Relaxed structures: Fm-3m MgS(100) on Pnma YAlO3(001)

6 cells of MgS(100) on 2 of YAlO3(001), with [011] along [010]; the film is strained by +0.4% and −3.4% in the plane and +1.1% along its normal. The learned potential PET-MAD placed the film on the substrate, for up to three pairs of terminations. DFT then relaxed up to 6 Å on each side of the interface, with the rest of the substrate held and the rest of the film rigid, and the same atoms of each slab alone.

The interface (28 Al, 42 Mg, 84 O, 42 S and 28 Y atoms), relaxed in r2SCAN+rVV10:
224
Lattice="0 7.3587 0 -10.6164 0 0 0 0 50.4" pbc="T T F"
O -8.899 0.129 7.552
O -3.591 0.129 7.552
O -8.899 3.551 7.55
O -3.59 3.551 7.55
O -10.599 5.519 8.092
O -5.291 5.519 8.092
Y -7.851 1.843 8.387
Y -2.543 1.843 8.387
Y -8.189 5.521 8.358
Y -2.881 5.521 8.358
Al -10.458 3.725 8.514
Al -5.15 3.725 8.514
Al -10.459 7.313 8.515
Al -5.151 7.313 8.515
O -5.518 1.84 8.585
O -0.21 1.84 8.585
O -6.829 3.954 9.477
O -1.521 3.954 9.477
O -6.828 7.083 9.479
O -1.52 7.083 9.479
O -9.535 3.957 10.068
O -4.227 3.957 10.068
O -9.534 7.078 10.066
O -4.226 7.078 10.066
O -8.104 1.839 10.599
O -2.796 1.839 10.599
Y -5.6 5.519 10.945
Y -0.292 5.519 10.945
Al -7.952 0.001 11.031
Al -2.644 0.001 11.031
Al -7.952 3.677 11.032
Al -2.644 3.677 11.032
Y -10.363 1.84 11.086
Y -5.055 1.84 11.086
O -7.826 5.518 11.457
O -2.518 5.518 11.457
O -6.411 0.337 12.103
O -1.103 0.337 12.103
O -6.411 3.342 12.103
O -1.103 3.342 12.103
O -9.051 0.328 12.574
O -3.743 0.328 12.574
O -9.051 3.351 12.574
O -3.743 3.351 12.574
O -10.505 5.519 13.189
O -5.197 5.519 13.189
Al -5.308 0 13.618
Al 0 0 13.618
Y -7.686 1.84 13.557
Y -2.378 1.84 13.557
Al -5.308 3.679 13.618
Al 0 3.679 13.618
Y -8.239 5.519 13.679
Y -2.93 5.519 13.679
O -5.419 1.84 14.048
O -0.111 1.84 14.048
O -6.864 4.001 14.684
O -1.556 4.001 14.684
O -6.864 7.037 14.684
O -1.556 7.037 14.684
O -9.518 4.001 15.136
O -4.21 4.001 15.136
O -9.518 7.037 15.136
O -4.21 7.037 15.136
O -8.073 1.84 15.773
O -2.765 1.84 15.773
Y -5.585 5.519 16.141
Y -0.276 5.519 16.141
Al -7.962 0 16.202
Al -2.654 0 16.202
Al -7.962 3.679 16.202
Al -2.654 3.679 16.202
Y -10.34 1.84 16.263
Y -5.032 1.84 16.263
O -7.851 5.519 16.632
O -2.543 5.519 16.632
O -6.406 0.322 17.268
O -1.098 0.322 17.268
O -6.406 3.357 17.268
O -1.098 3.357 17.268
O -9.06 0.322 17.72
O -3.752 0.322 17.72
O -9.06 3.357 17.72
O -3.752 3.357 17.72
O -10.505 5.519 18.357
O -5.197 5.519 18.357
Y -7.686 1.84 18.725
Y -2.378 1.84 18.725
Al -5.308 0 18.786
Al 0 0 18.786
Al -5.308 3.679 18.786
Al 0 3.679 18.786
Y -8.239 5.519 18.847
Y -2.93 5.519 18.847
O -5.419 1.84 19.216
O -0.111 1.84 19.216
O -6.871 4.003 19.811
O -1.582 4.003 19.816
O -6.871 7.036 19.811
O -1.582 7.035 19.816
O -9.51 3.972 20.307
O -4.2 3.993 20.337
O -4.2 7.045 20.337
O -9.51 7.066 20.307
O -8.01 1.84 20.973
O -2.836 1.84 21.006
Y -0.303 5.519 21.214
Y -5.572 5.519 21.301
Al -2.665 0.002 21.398
Y -10.268 1.84 21.425
Al -7.926 3.69 21.364
Al -2.665 3.677 21.398
Al -7.926 7.348 21.364
Y -5.061 1.84 21.491
O -7.852 5.519 21.74
O -2.552 5.519 21.835
O -6.313 0.137 22.304
O -1.052 0.253 22.262
O -1.052 3.427 22.262
O -6.314 3.543 22.304
O -8.971 0.275 22.944
O -8.971 3.405 22.944
O -3.681 0.26 23.137
O -3.681 3.42 23.137
O -10.373 5.519 23.479
Al -0.029 0.004 23.708
Al -0.029 3.676 23.708
O -5.106 5.52 23.84
Al -5.474 0.032 23.89
Al -5.474 3.648 23.89
O -10.61 1.84 24.027
Y -8.097 5.52 23.979
O -5.53 1.84 24.121
Y -2.723 5.52 24.088
Y -2.275 1.84 24.159
Y -7.902 1.84 24.305
O -7.024 3.825 24.947
O -1.35 3.867 24.899
O -7.024 7.215 24.947
O -1.35 7.173 24.899
S -9.398 5.52 26.666
S -9.32 1.841 26.825
Mg -0.688 3.748 26.808
Mg -0.688 7.293 26.808
S -2.463 1.841 26.999
Mg -7.489 3.759 26.962
Mg -7.489 7.281 26.963
S -2.523 5.52 27.133
S -5.838 1.841 27.273
S -5.777 5.52 27.298
Mg -4.16 0.027 27.472
Mg -4.16 3.655 27.472
S -0.551 0.001 29.578
Mg -9.391 1.841 29.556
S -0.551 3.682 29.578
S -7.683 3.697 29.711
Mg -9.417 5.521 29.705
Mg -2.319 5.521 29.735
S -7.683 7.344 29.711
Mg -5.93 1.841 29.778
Mg -2.289 1.841 29.765
Mg -5.899 5.521 29.79
S -4.078 0.022 29.887
S -4.078 3.66 29.888
Mg -7.644 0.002 32.37
Mg -4.105 0.002 32.37
Mg -0.566 0.002 32.37
S -9.413 1.842 32.37
S -5.874 1.842 32.37
S -2.335 1.842 32.37
Mg -7.644 3.681 32.37
Mg -4.105 3.681 32.37
Mg -0.566 3.681 32.37
S -9.413 5.521 32.37
S -5.874 5.521 32.37
S -2.335 5.521 32.37
S -7.644 0.002 34.988
S -4.105 0.002 34.988
S -0.566 0.002 34.988
Mg -9.413 1.842 34.988
Mg -5.874 1.842 34.988
Mg -2.335 1.842 34.988
S -7.644 3.681 34.988
S -4.105 3.681 34.988
S -0.566 3.681 34.988
Mg -9.413 5.521 34.988
Mg -5.874 5.521 34.988
Mg -2.335 5.521 34.988
Mg -7.644 0.002 37.606
Mg -4.105 0.002 37.606
Mg -0.566 0.002 37.606
S -9.413 1.842 37.606
S -5.874 1.842 37.606
S -2.335 1.842 37.606
Mg -7.644 3.681 37.606
Mg -4.105 3.681 37.606
Mg -0.566 3.681 37.606
S -9.413 5.521 37.606
S -5.874 5.521 37.606
S -2.335 5.521 37.606
S -7.644 3.678 40.191
S -4.106 3.678 40.191
S -0.567 3.678 40.191
S -7.644 7.358 40.191
S -4.106 7.358 40.191
S -0.567 7.358 40.191
Mg -9.414 1.84 40.276
Mg -5.875 1.84 40.276
Mg -2.337 1.84 40.276
Mg -9.414 5.519 40.276
Mg -5.875 5.519 40.276
Mg -2.337 5.519 40.276
Mg -7.647 0 42.715
Mg -4.108 0 42.715
Mg -0.569 0 42.715
Mg -7.647 3.679 42.715
Mg -4.108 3.679 42.715
Mg -0.569 3.679 42.715
S -9.415 1.837 42.906
S -5.876 1.837 42.906
S -2.337 1.837 42.906
S -9.415 5.516 42.906
S -5.876 5.516 42.906
S -2.337 5.516 42.906

The strained slab of Fm-3m MgS(100) alone (42 Mg and 42 S atoms), relaxed in r2SCAN+rVV10:
84
Lattice="0 7.3587 0 -10.6164 0 0 0 0 30.24" pbc="T T F"
S -9.411 1.846 7.189
S -5.872 1.845 7.189
S -2.334 1.846 7.189
S -9.411 5.525 7.189
S -5.872 5.525 7.189
S -2.334 5.525 7.189
Mg -7.642 0.006 7.383
Mg -4.103 0.006 7.383
Mg -0.565 0.006 7.383
Mg -7.642 3.685 7.383
Mg -4.103 3.685 7.383
Mg -0.565 3.685 7.383
Mg -9.411 1.846 9.836
Mg -5.872 1.846 9.837
Mg -2.333 1.846 9.836
Mg -9.411 5.525 9.836
Mg -5.872 5.525 9.837
Mg -2.333 5.525 9.837
S -7.642 0.006 9.903
S -4.103 0.006 9.903
S -0.564 0.006 9.903
S -7.642 3.686 9.903
S -4.103 3.686 9.903
S -0.564 3.686 9.903
Mg -7.641 0.007 12.502
Mg -4.102 0.007 12.502
Mg -0.563 0.007 12.502
S -9.41 1.847 12.502
S -5.872 1.847 12.502
S -2.333 1.847 12.502
Mg -7.641 3.687 12.502
Mg -4.102 3.687 12.502
Mg -0.563 3.687 12.502
S -9.41 5.526 12.502
S -5.872 5.526 12.502
S -2.333 5.526 12.502
S -7.641 0.007 15.121
S -4.102 0.007 15.121
S -0.563 0.007 15.121
Mg -9.41 1.847 15.121
Mg -5.872 1.847 15.121
Mg -2.333 1.847 15.121
S -7.641 3.687 15.121
S -4.102 3.687 15.121
S -0.563 3.687 15.121
Mg -9.41 5.526 15.121
Mg -5.872 5.526 15.121
Mg -2.333 5.526 15.121
Mg -7.641 0.007 17.739
Mg -4.102 0.007 17.739
Mg -0.563 0.007 17.739
S -9.41 1.847 17.739
S -5.872 1.847 17.739
S -2.333 1.847 17.739
Mg -7.641 3.687 17.739
Mg -4.102 3.687 17.739
Mg -0.563 3.687 17.739
S -9.41 5.526 17.739
S -5.872 5.526 17.739
S -2.333 5.526 17.739
S -7.642 0.004 20.323
S -4.103 0.004 20.323
S -0.564 0.004 20.323
S -7.642 3.684 20.323
S -4.103 3.684 20.323
S -0.564 3.684 20.323
Mg -9.412 1.846 20.408
Mg -5.873 1.846 20.408
Mg -2.334 1.846 20.408
Mg -9.412 5.525 20.408
Mg -5.873 5.525 20.408
Mg -2.334 5.525 20.408
Mg -7.644 0.005 22.847
Mg -4.106 0.005 22.847
Mg -0.567 0.005 22.847
Mg -7.644 3.685 22.847
Mg -4.106 3.685 22.847
Mg -0.567 3.685 22.847
S -9.412 1.843 23.038
S -5.873 1.843 23.038
S -2.334 1.843 23.038
S -9.412 5.522 23.038
S -5.873 5.522 23.038
S -2.334 5.522 23.038

The interface (28 Al, 42 Mg, 84 O, 42 S and 28 Y atoms), relaxed in r2SCAN+rVV10:
224
Lattice="0 7.3587 0 -10.6164 0 0 0 0 50.4" pbc="T T F"
O -7.224 0.106 7.405
O -1.916 0.106 7.405
O -8.912 3.605 7.493
O -3.604 3.605 7.493
O -10.472 5.619 8.006
O -5.163 5.619 8.006
Y -8.159 5.644 8.333
Y -2.851 5.644 8.333
Y -7.856 1.975 8.391
Y -2.548 1.975 8.391
Al -5.666 7.308 8.434
Al -0.358 7.308 8.434
Al -10.424 3.791 8.477
Al -5.116 3.791 8.477
O -5.422 1.831 8.599
O -0.114 1.831 8.599
O -6.816 3.99 9.363
O -1.508 3.99 9.363
O -6.749 6.945 9.788
O -1.44 6.945 9.788
O -9.423 7.127 9.819
O -4.115 7.127 9.819
O -9.529 3.94 10.059
O -4.221 3.94 10.059
O -8.046 1.857 10.62
O -2.738 1.857 10.62
Y -10.365 1.824 11.047
Y -5.057 1.824 11.047
Y -5.52 5.529 10.995
Y -0.212 5.529 10.995
Al -7.955 3.687 11.061
Al -2.647 3.687 11.061
Al -7.955 7.352 11.066
Al -2.647 7.352 11.066
O -7.866 5.495 11.508
O -2.558 5.495 11.508
O -6.384 3.365 12.088
O -1.076 3.365 12.088
O -6.432 0.361 12.186
O -1.124 0.361 12.186
O -9.096 0.319 12.531
O -3.788 0.319 12.531
O -9.049 3.343 12.595
O -3.74 3.343 12.595
O -10.505 5.519 13.213
O -5.197 5.519 13.213
Al -5.308 0 13.642
Al 0 0 13.642
Y -7.686 1.84 13.581
Y -2.378 1.84 13.581
Al -5.308 3.679 13.642
Al 0 3.679 13.642
Y -8.239 5.519 13.703
Y -2.93 5.519 13.703
O -5.419 1.84 14.072
O -0.111 1.84 14.072
O -6.864 4.001 14.708
O -1.556 4.001 14.708
O -6.864 7.037 14.708
O -1.556 7.037 14.708
O -9.518 4.001 15.16
O -4.21 4.001 15.16
O -9.518 7.037 15.16
O -4.21 7.037 15.16
O -8.073 1.84 15.797
O -2.765 1.84 15.797
Al -7.962 0 16.226
Al -2.654 0 16.226
Al -7.962 3.679 16.226
Al -2.654 3.679 16.226
Y -5.585 5.519 16.165
Y -0.276 5.519 16.165
Y -10.34 1.84 16.287
Y -5.032 1.84 16.287
O -7.851 5.519 16.656
O -2.543 5.519 16.656
O -6.406 0.322 17.293
O -1.098 0.322 17.293
O -6.406 3.357 17.293
O -1.098 3.357 17.293
O -9.06 0.322 17.744
O -3.752 0.322 17.744
O -9.06 3.357 17.744
O -3.752 3.357 17.744
O -10.505 5.519 18.381
O -5.197 5.519 18.381
Y -7.686 1.84 18.749
Y -2.378 1.84 18.749
Al -5.308 0 18.81
Al 0 0 18.81
Al -5.308 3.679 18.81
Al 0 3.679 18.81
Y -8.239 5.519 18.871
Y -2.93 5.519 18.871
O -5.419 1.84 19.24
O -0.111 1.84 19.24
O -1.579 7.032 19.811
O -6.877 4.023 19.859
O -1.551 4.015 19.855
O -6.869 7.026 19.898
O -9.497 7.039 20.346
O -4.205 7.035 20.322
O -9.5 3.97 20.364
O -4.214 4.008 20.379
O -2.766 1.868 20.94
O -8.082 1.856 21.011
Y -0.294 5.487 21.332
Al -2.629 0.021 21.376
Y -10.322 1.866 21.363
Al -7.917 3.689 21.378
Al -2.649 3.67 21.427
Y -5.56 5.555 21.379
Al -7.932 7.355 21.447
Y -4.997 1.78 21.524
O -7.901 5.491 21.916
O -2.536 5.513 21.853
O -0.98 0.192 22.193
O -1.028 3.427 22.316
O -6.401 3.403 22.373
O -6.346 0.229 22.454
O -3.658 0.35 22.858
O -8.995 0.372 23.01
O -3.678 3.445 23.122
O -9.181 3.309 23.262
Al 0 0.066 23.629
O -5.112 5.478 23.686
O -10.609 5.681 23.795
Al -0.262 3.334 23.905
Al -5.464 3.691 23.879
Y -2.797 5.486 24.101
Al -5.271 7.324 24.106
Y -7.629 1.806 24.203
O -5.31 1.89 24.223
Y -8.202 5.486 24.191
O -0.576 1.525 24.36
Y -2.885 1.791 24.519
O -6.939 3.846 24.977
O -1.53 3.811 25.021
O -6.922 7.178 25.023
O -3.784 7.217 25.256
S -9.086 1.888 26.743
Mg -0.507 3.748 26.918
S -9.168 5.537 26.879
Mg -7.226 3.711 27.026
Mg -7.193 7.318 27.036
Mg -3.87 7.316 27.244
S -2.088 1.835 27.302
S -5.512 1.891 27.342
S -2.045 5.62 27.324
Mg -0.212 0.078 27.37
S -5.516 5.461 27.385
Mg -3.805 3.719 27.637
S -7.388 0.018 29.783
S -7.358 3.697 29.844
S -0.237 3.692 29.794
S -3.791 0.023 29.944
S -0.2 0.042 29.86
Mg -5.585 1.838 29.861
Mg -2.029 1.85 29.908
Mg -9.075 1.903 29.911
Mg -9.09 5.501 29.86
Mg -5.583 5.556 29.893
Mg -2.01 5.562 29.887
S -3.773 3.7 30.03
Mg -7.331 0.023 32.51
Mg -3.792 0.023 32.51
Mg -0.254 0.023 32.51
S -9.101 1.862 32.51
S -5.562 1.862 32.51
S -2.023 1.862 32.51
Mg -7.331 3.702 32.51
Mg -3.792 3.702 32.51
Mg -0.254 3.702 32.51
S -9.101 5.542 32.51
S -5.562 5.542 32.51
S -2.023 5.542 32.51
S -7.331 0.023 35.128
S -3.792 0.023 35.128
S -0.254 0.023 35.128
Mg -9.101 1.862 35.128
Mg -5.562 1.862 35.128
Mg -2.023 1.862 35.128
S -7.331 3.702 35.128
S -3.792 3.702 35.128
S -0.254 3.702 35.128
Mg -9.101 5.542 35.128
Mg -5.562 5.542 35.128
Mg -2.023 5.542 35.128
Mg -7.331 0.023 37.746
Mg -3.792 0.023 37.746
Mg -0.254 0.023 37.746
S -9.101 1.862 37.746
S -5.562 1.862 37.746
S -2.023 1.862 37.746
Mg -7.331 3.702 37.746
Mg -3.792 3.702 37.746
Mg -0.254 3.702 37.746
S -9.101 5.542 37.746
S -5.562 5.542 37.746
S -2.023 5.542 37.746
S -7.332 0.019 40.33
S -3.793 0.019 40.33
S -0.255 0.019 40.33
S -7.332 3.699 40.33
S -3.793 3.699 40.33
S -0.255 3.699 40.33
Mg -9.102 1.861 40.416
Mg -5.563 1.861 40.416
Mg -2.024 1.861 40.416
Mg -9.102 5.54 40.416
Mg -5.563 5.54 40.416
Mg -2.024 5.54 40.416
Mg -7.335 0.021 42.854
Mg -3.796 0.021 42.854
Mg -0.257 0.021 42.854
Mg -7.335 3.7 42.854
Mg -3.796 3.7 42.854
Mg -0.257 3.7 42.854
S -9.102 1.858 43.045
S -5.564 1.858 43.045
S -2.025 1.858 43.045
S -9.102 5.537 43.045
S -5.564 5.537 43.045
S -2.025 5.537 43.045
